Relaxed structures from a DFT study of an O vacancy in a stack of monoclinic HfO2(001) between Ti3AlC(001) electrodes

They can include metastable forms and reference structures, such as a clean host or a free molecule. Learned potentials proposed many of the starting structures, and made any amorphous part.

A periodic cell (Al24C16Hf60O119Ti56, net moment 3.4 μB), relaxed in HSE06:
275
Lattice="11.465 0 0 0.1213 11.555 0 -0.1703 -0.0264 27.0617" pbc="T T T"
Al 5.245 0.052 0.028
Ti 5.612 3.129 0.009
Al 8.386 8.832 0.032
Al 10.984 0.023 0.062
Ti 2.576 6.078 0.059
Al 8.269 3.109 0.231
Al 5.408 5.799 0.233
Al 2.526 8.81 0.195
Ti 1.055 1.582 1.836
Ti 6.857 10.224 1.818
Ti 3.885 1.577 1.86
Ti 1.092 4.423 1.885
Ti 9.707 7.317 1.944
C 2.441 0.124 1.99
C 8.19 0.111 2.036
Ti 6.732 1.521 2.01
Ti 9.648 1.546 2.046
Ti 3.902 4.408 2.04
Ti 6.888 7.377 1.992
C 5.41 8.772 2.01
C 11.148 8.778 2.05
Ti 9.697 10.201 1.986
Ti 4.03 10.255 2.013
C 5.358 3.001 2.081
C 11.089 2.995 2.056
Ti 9.719 4.485 2.126
C 2.518 5.883 2.107
C 8.261 5.892 2.097
Ti 1.05 7.28 2.06
Ti 3.98 7.313 2.136
Ti 1.118 10.237 2.082
Ti 6.806 4.459 2.231
Ti 8.097 0.021 4.098
Al 5.32 0.104 4.111
Al 11.054 0.131 4.091
Ti 2.52 0.224 4.076
Ti 5.247 2.9 4.149
Al 2.483 2.989 4.125
Ti 11.212 3.053 4.142
Ti 11.057 8.693 4.13
Al 2.557 8.765 4.115
Al 8.274 8.772 4.126
Ti 5.521 8.861 4.105
Al 8.239 2.977 4.151
Ti 2.423 5.764 4.17
Al 5.385 5.899 4.167
Al 11.118 5.88 4.175
Ti 8.329 5.989 4.217
Ti 1.119 10.218 6.041
Ti 9.655 1.527 6.14
C 2.457 0.107 6.163
C 8.193 0.098 6.175
C 5.373 2.98 6.214
C 11.081 2.994 6.227
Ti 6.819 4.425 6.168
Ti 3.975 7.327 6.152
C 5.416 8.773 6.177
C 11.137 8.764 6.228
Ti 9.697 10.183 6.168
Ti 4.049 10.268 6.194
Ti 6.712 1.473 6.261
Ti 1.085 1.598 6.271
Ti 3.898 4.399 6.259
Ti 9.719 4.485 6.285
C 2.524 5.886 6.266
Ti 1.046 7.279 6.278
Ti 6.87 7.357 6.304
Ti 3.903 1.546 6.375
C 8.242 5.89 6.365
Ti 9.681 7.34 6.436
Ti 6.865 10.206 6.351
Ti 1.083 4.428 6.461
Al 8.243 2.899 8.04
Al 2.549 8.88 8.004
Al 11.033 0.028 8.057
Al 5.37 5.83 8.131
Ti 5.36 8.591 8.246
Ti 2.256 -0.009 8.26
Al 5.299 0.072 8.342
Ti 8.277 0.16 8.269
Al 2.592 3.064 8.279
Ti 5.361 3.093 8.302
Al 11.08 5.864 8.261
Ti 11.312 8.956 8.338
Ti 11.095 2.751 8.357
Ti 2.616 6.148 8.413
Al 8.379 8.944 8.388
Ti 8.228 5.491 8.521
O 3.528 3.235 9.926
O 2.461 0.707 10.004
O 10.4 5.838 9.988
O 8.064 0.961 10.127
O 5.76 8.281 10.111
O 0.226 2.356 10.305
O 11.271 8.593 10.264
O 5.277 11.451 10.301
O 2.54 6.714 10.432
O 7.608 4.841 10.537
Hf 6.421 6.437 10.877
Hf 1.81 8.53 10.87
Hf 4.074 1.572 10.966
Hf 10.969 4.103 10.969
Hf 7.742 2.855 11.088
Hf 8.822 10.964 11.088
Hf 0.854 0.634 11.233
Hf 3.218 4.95 11.214
Hf 10.158 7.343 11.365
Hf 5.441 9.76 11.384
O 5.827 2.485 11.573
O 8.142 7.262 11.634
O 10.399 0.095 11.734
O 1.247 4.669 11.718
O 3.495 9.384 11.678
O 9.61 3.081 12.127
O 5.11 5.376 12.091
O 7.367 10.036 12.242
O 2.75 0.769 12.418
O 0.577 7.611 12.407
O 1.252 10.172 12.468
O 8.112 0.887 12.645
O 3.551 3.181 12.553
O 10.428 5.577 12.594
O 5.86 7.845 12.639
O 9.726 8.716 12.938
O 0.48 1.675 13.026
O 7.398 3.837 13.085
O 2.888 6.066 13.119
O 5.114 10.814 13.172
Hf 9.962 1.237 13.508
Hf 5.426 3.53 13.461
Hf 7.733 8.187 13.498
Hf 3.09 10.464 13.514
Hf 0.889 5.833 13.551
Hf 9.077 4.554 13.886
Hf 4.551 6.852 13.922
Hf 0.019 9.183 13.904
Hf 6.903 11.501 13.946
Hf 2.245 2.229 13.959
O 5.803 1.71 14.264
O 1.307 4.008 14.336
O 8.217 6.357 14.292
O 3.596 8.629 14.296
O 10.585 11.012 14.337
O 9.946 2.903 14.85
O 5.47 5.161 14.842
O 0.924 7.481 14.943
O 7.802 9.803 14.878
O 3.11 0.523 14.965
O 8.488 0.812 15.193
O 3.913 3.11 15.173
O 10.856 5.429 15.183
O 6.298 7.726 15.201
O 1.679 10.039 15.16
O 10.373 8.83 15.683
O 1.14 1.906 15.754
O 3.571 6.568 15.799
O 5.926 11.212 15.815
Hf 4.797 1.418 16.133
Hf 0.252 3.745 16.136
Hf 7.174 6.03 16.12
Hf 2.593 8.344 16.145
Hf 9.491 10.676 16.127
Hf 8.536 2.508 16.485
Hf 3.99 4.729 16.549
Hf 1.645 0.111 16.581
Hf 10.899 7.056 16.554
Hf 6.333 9.355 16.567
O 6.544 2.214 16.861
O 1.984 4.463 16.917
O 4.325 9.1 16.916
O 8.89 6.69 16.967
O 11.233 11.319 16.952
O 10.41 2.721 17.459
O 5.885 5.032 17.496
O 1.325 7.327 17.541
O 8.226 9.638 17.522
O 3.545 0.399 17.552
O 8.843 0.541 17.78
O 4.279 2.849 17.776
O 11.2 5.183 17.809
O 6.633 7.49 17.816
O 2.07 9.785 17.828
O 8.167 3.568 18.276
O 1.274 1.124 18.393
O 3.639 5.697 18.431
O 10.525 8.115 18.36
O 5.963 10.344 18.421
Hf 10.72 0.834 18.734
Hf 6.176 3.168 18.721
Hf 1.627 5.457 18.769
Hf 8.519 7.782 18.779
Hf 3.965 10.077 18.783
Hf 3.019 1.82 19.185
Hf 9.892 4.194 19.15
Hf 5.365 6.479 19.195
Hf 0.785 8.763 19.204
Hf 7.704 11.09 19.174
O 6.659 1.358 19.523
O 2.025 3.591 19.515
O 4.365 8.24 19.553
O 11.367 10.592 19.615
O 9.077 6.038 19.686
O 10.769 2.508 20.037
O 1.68 7.087 20.144
O 3.907 0.144 20.152
O 6.28 4.782 20.157
O 8.59 9.41 20.16
O 4.711 2.737 20.349
O 9.271 0.409 20.369
O 0.155 5.03 20.449
O 7.041 7.351 20.418
O 2.481 9.644 20.538
O 8.781 3.843 20.923
O 11.159 8.418 21.012
O 6.661 10.813 21.005
O 1.965 1.484 21.063
O 4.375 6.178 21.057
Hf 5.552 1.017 21.338
Hf 1.019 3.31 21.335
Hf 7.933 5.659 21.442
Hf 3.413 7.945 21.437
Hf 10.3 10.285 21.396
Hf 9.239 2.051 21.718
Hf 4.865 4.326 21.8
Hf 0.234 6.643 21.831
Hf 7.116 9.002 21.836
Hf 2.484 11.235 21.917
O 2.817 3.946 22.122
O 7.29 1.647 22.237
O 5.102 8.741 22.218
O 0.524 10.902 22.368
O 11.128 2.315 22.533
O 9.736 5.967 22.519
O 2.108 6.87 22.682
O 4.253 0.042 22.782
O 6.683 4.661 22.836
O 9.073 9.236 22.771
O 9.574 0.231 22.936
O 5.046 2.458 22.905
O 7.442 7.199 22.964
O 0.57 4.729 23.116
O 2.855 9.339 23.302
O 8.864 3.151 23.571
O 11.329 7.758 23.624
O 4.434 5.327 23.658
O 6.791 10.085 23.669
O 1.951 0.721 23.839
Hf 2.502 4.884 23.93
Hf -0.058 0.823 23.952
Hf 6.981 2.545 24.108
Hf 9.311 7.374 24.08
Hf 4.814 9.8 24.108
Hf 3.776 1.589 24.34
Hf 10.38 4.211 24.268
Hf 6.124 6.208 24.438
Hf 8.662 10.678 24.383
Hf 1.618 8.139 24.502
O 5.318 8.004 24.895
O 7.629 0.814 24.975
O 2.655 3.215 25.021
O 11.155 2.54 25.086
O 8.09 6.105 25.101
O 2.231 6.389 25.198
O 5.356 2.377 25.321
O 10.587 11.225 25.3
O 9.016 8.875 25.412
O 4.305 11.448 25.407
Al 10.85 5.797 26.943
Ti 5.156 8.514 26.932
Ti 2.501 11.457 26.95
Ti 7.888 0.378 27.006
Al 2.394 3.031 26.962
Ti 10.866 3.009 26.978
Ti 7.936 5.702 27.022
Ti 11.053 8.717 27.031

A periodic cell (Al24C16Hf60O119Ti56, net moment 1.8 μB), relaxed in HSE06:
275
Lattice="11.465 0 0 0.1213 11.555 0 -0.1703 -0.0264 27.0617" pbc="T T T"
Al 5.245 0.047 0.026
Ti 5.613 3.129 0.007
Al 8.387 8.834 0.032
Al 10.983 0.025 0.059
Ti 2.587 6.083 0.053
Al 8.272 3.11 0.223
Al 5.414 5.801 0.233
Al 2.539 8.817 0.185
Ti 1.06 1.585 1.828
Ti 6.858 10.226 1.821
Ti 3.889 1.581 1.858
Ti 1.095 4.428 1.874
Ti 9.714 7.317 1.938
C 2.445 0.126 1.994
C 8.193 0.112 2.038
Ti 6.737 1.525 2.003
Ti 9.653 1.549 2.041
C 11.094 2.998 2.048
Ti 3.906 4.41 2.036
Ti 1.056 7.284 2.049
Ti 6.892 7.378 2.001
C 5.415 8.772 2.012
C 11.153 8.781 2.046
Ti 9.702 10.203 1.985
Ti 4.034 10.257 2.018
C 5.361 3.005 2.082
Ti 9.725 4.487 2.109
C 2.523 5.885 2.101
C 8.267 5.892 2.088
Ti 3.984 7.315 2.141
Ti 1.121 10.242 2.073
Ti 6.811 4.462 2.226
Ti 8.098 0.031 4.1
Al 5.323 0.112 4.113
Al 11.057 0.136 4.089
Ti 2.524 0.23 4.077
Al 2.487 2.995 4.125
Al 8.243 2.983 4.148
Ti 11.21 3.057 4.136
Ti 11.062 8.691 4.126
Al 2.558 8.769 4.114
Al 8.28 8.773 4.13
Ti 5.521 8.87 4.108
Ti 5.253 2.904 4.152
Ti 2.427 5.772 4.166
Al 5.39 5.899 4.17
Al 11.123 5.88 4.168
Ti 8.345 5.98 4.208
Ti 1.123 10.223 6.041
Ti 9.654 1.535 6.139
Ti 3.974 7.335 6.148
C 2.458 0.114 6.163
C 8.194 0.102 6.177
C 5.377 2.986 6.222
C 11.082 3 6.223
Ti 6.826 4.429 6.168
C 5.42 8.778 6.182
C 11.143 8.772 6.223
Ti 9.696 10.184 6.171
Ti 4.051 10.274 6.193
Ti 6.716 1.479 6.265
Ti 1.084 1.602 6.263
Ti 3.906 4.405 6.268
Ti 9.716 4.487 6.294
C 2.526 5.89 6.264
Ti 1.054 7.288 6.271
Ti 6.88 7.364 6.295
Ti 3.907 1.552 6.381
Ti 1.08 4.436 6.447
C 8.248 5.895 6.354
Ti 9.695 7.339 6.426
Ti 6.866 10.212 6.358
Al 8.239 2.91 8.04
Al 2.551 8.884 8.005
Al 11.033 0.035 8.054
Al 5.384 5.844 8.116
Ti 5.357 8.597 8.249
Ti 2.254 -0.006 8.26
Al 5.298 0.078 8.345
Ti 8.28 0.164 8.274
Al 2.569 3.063 8.271
Ti 5.307 3.115 8.318
Al 11.094 5.876 8.256
Ti 11.315 8.963 8.335
Ti 11.088 2.76 8.354
Ti 2.639 6.146 8.409
Al 8.381 8.937 8.39
Ti 8.27 5.531 8.531
O 3.536 3.234 9.914
O 2.452 0.717 10
O 10.363 5.837 9.973
O 8.048 0.952 10.132
O 5.767 8.283 10.11
O 0.219 2.36 10.304
O 11.273 8.587 10.256
O 5.27 11.447 10.304
O 2.549 6.717 10.428
O 7.582 4.824 10.533
Hf 6.414 6.434 10.878
Hf 1.807 8.528 10.868
Hf 4.067 1.568 10.964
Hf 10.952 4.106 10.961
Hf 7.738 2.844 11.097
Hf 8.816 10.955 11.087
Hf 0.844 0.635 11.228
Hf 3.206 4.947 11.212
Hf 10.145 7.347 11.356
Hf 5.434 9.757 11.386
O 5.818 2.484 11.57
O 8.131 7.246 11.645
O 10.391 0.095 11.731
O 1.233 4.674 11.708
O 3.488 9.382 11.677
O 9.604 3.079 12.126
O 5.099 5.374 12.087
O 7.358 10.033 12.244
O 2.741 0.766 12.415
O 0.566 7.609 12.401
O 3.54 3.179 12.546
O 1.244 10.169 12.465
O 8.103 0.888 12.645
O 10.416 5.579 12.585
O 5.851 7.841 12.637
O 9.716 8.72 12.927
O 0.472 1.671 13.024
O 7.39 3.83 13.088
O 2.877 6.062 13.116
O 5.106 10.812 13.173
Hf 9.954 1.235 13.506
Hf 5.416 3.528 13.458
Hf 0.877 5.832 13.545
Hf 7.723 8.184 13.499
Hf 3.081 10.463 13.512
Hf 9.069 4.554 13.886
Hf 4.54 6.849 13.919
Hf 0.01 9.181 13.898
Hf 6.895 11.5 13.946
Hf 2.235 2.227 13.955
O 5.792 1.708 14.26
O 1.295 4.006 14.329
O 8.21 6.356 14.294
O 3.586 8.626 14.293
O 10.575 11.01 14.334
O 9.938 2.902 14.847
O 5.46 5.159 14.838
O 0.913 7.48 14.938
O 7.794 9.802 14.877
O 3.1 0.521 14.962
O 8.479 0.811 15.192
O 3.903 3.109 15.168
O 10.846 5.428 15.177
O 6.29 7.724 15.199
O 1.669 10.038 15.157
O 10.361 8.827 15.677
O 1.131 1.904 15.751
O 3.562 6.566 15.796
O 5.918 11.211 15.815
Hf 4.788 1.417 16.131
Hf 0.243 3.744 16.131
Hf 7.167 6.025 16.117
Hf 2.584 8.343 16.142
Hf 9.482 10.673 16.125
Hf 8.526 2.51 16.481
Hf 3.981 4.727 16.546
Hf 1.636 0.109 16.578
Hf 10.89 7.054 16.55
Hf 6.324 9.353 16.565
O 6.534 2.212 16.859
O 1.975 4.463 16.912
O 4.315 9.099 16.912
O 11.224 11.317 16.949
O 8.881 6.687 16.966
O 3.536 0.398 17.549
O 10.401 2.72 17.454
O 5.876 5.03 17.493
O 1.315 7.326 17.537
O 8.217 9.636 17.52
O 8.834 0.539 17.779
O 4.27 2.848 17.773
O 11.191 5.182 17.804
O 6.624 7.49 17.815
O 2.061 9.784 17.825
O 8.158 3.566 18.275
O 1.266 1.123 18.39
O 3.63 5.695 18.428
O 10.516 8.115 18.355
O 5.954 10.341 18.418
Hf 10.711 0.833 18.731
Hf 6.167 3.165 18.718
Hf 1.618 5.455 18.765
Hf 8.51 7.781 18.776
Hf 3.956 10.076 18.781
Hf 9.884 4.193 19.146
Hf 3.01 1.818 19.182
Hf 5.356 6.477 19.192
Hf 0.776 8.762 19.201
Hf 7.695 11.088 19.171
O 6.65 1.356 19.52
O 2.016 3.589 19.51
O 4.356 8.238 19.549
O 11.36 10.591 19.612
O 9.07 6.038 19.685
O 10.76 2.507 20.032
O 3.899 0.142 20.149
O 1.671 7.085 20.14
O 6.272 4.78 20.155
O 8.581 9.408 20.157
O 4.703 2.736 20.347
O 9.263 0.408 20.365
O 0.147 5.029 20.445
O 7.033 7.349 20.415
O 2.473 9.642 20.537
O 8.774 3.842 20.92
O 11.15 8.416 21.007
O 6.652 10.811 21.001
O 1.959 1.483 21.061
O 4.367 6.177 21.054
Hf 5.542 1.015 21.336
Hf 1.01 3.309 21.331
Hf 7.926 5.658 21.439
Hf 3.405 7.942 21.434
Hf 10.293 10.285 21.392
Hf 9.231 2.05 21.714
Hf 4.858 4.324 21.798
Hf 0.226 6.642 21.827
Hf 7.11 9.001 21.831
Hf 2.476 11.234 21.915
O 2.809 3.947 22.115
O 7.282 1.644 22.234
O 5.094 8.739 22.214
O 0.516 10.901 22.366
O 11.121 2.309 22.524
O 9.728 5.964 22.517
O 2.099 6.868 22.678
O 4.244 0.038 22.779
O 6.677 4.658 22.834
O 9.066 9.236 22.767
O 9.566 0.23 22.931
O 5.036 2.455 22.903
O 7.436 7.199 22.962
O 0.561 4.727 23.112
O 2.849 9.335 23.303
O 8.858 3.148 23.567
O 11.321 7.757 23.617
O 4.429 5.329 23.656
O 6.783 10.087 23.662
O 1.944 0.716 23.842
Hf -0.066 0.825 23.949
Hf 2.495 4.883 23.924
Hf 6.974 2.543 24.104
Hf 9.306 7.377 24.076
Hf 4.808 9.796 24.103
Hf 3.769 1.583 24.346
Hf 10.366 4.219 24.264
Hf 6.122 6.207 24.435
Hf 8.653 10.68 24.377
Hf 1.611 8.135 24.5
O 5.326 8.006 24.895
O 7.62 0.813 24.974
O 2.653 3.217 25.015
O 11.15 2.547 25.075
O 8.096 6.087 25.087
O 2.225 6.385 25.194
O 5.35 2.383 25.318
O 10.572 11.233 25.298
O 9 8.876 25.405
O 4.32 11.441 25.402
Al 10.856 5.801 26.933
Ti 5.168 8.509 26.936
Ti 2.492 11.484 26.94
Ti 7.891 0.377 27.005
Al 2.398 3.031 26.955
Ti 10.872 3.012 26.968
Ti 7.938 5.704 27.014
Ti 11.059 8.722 27.026
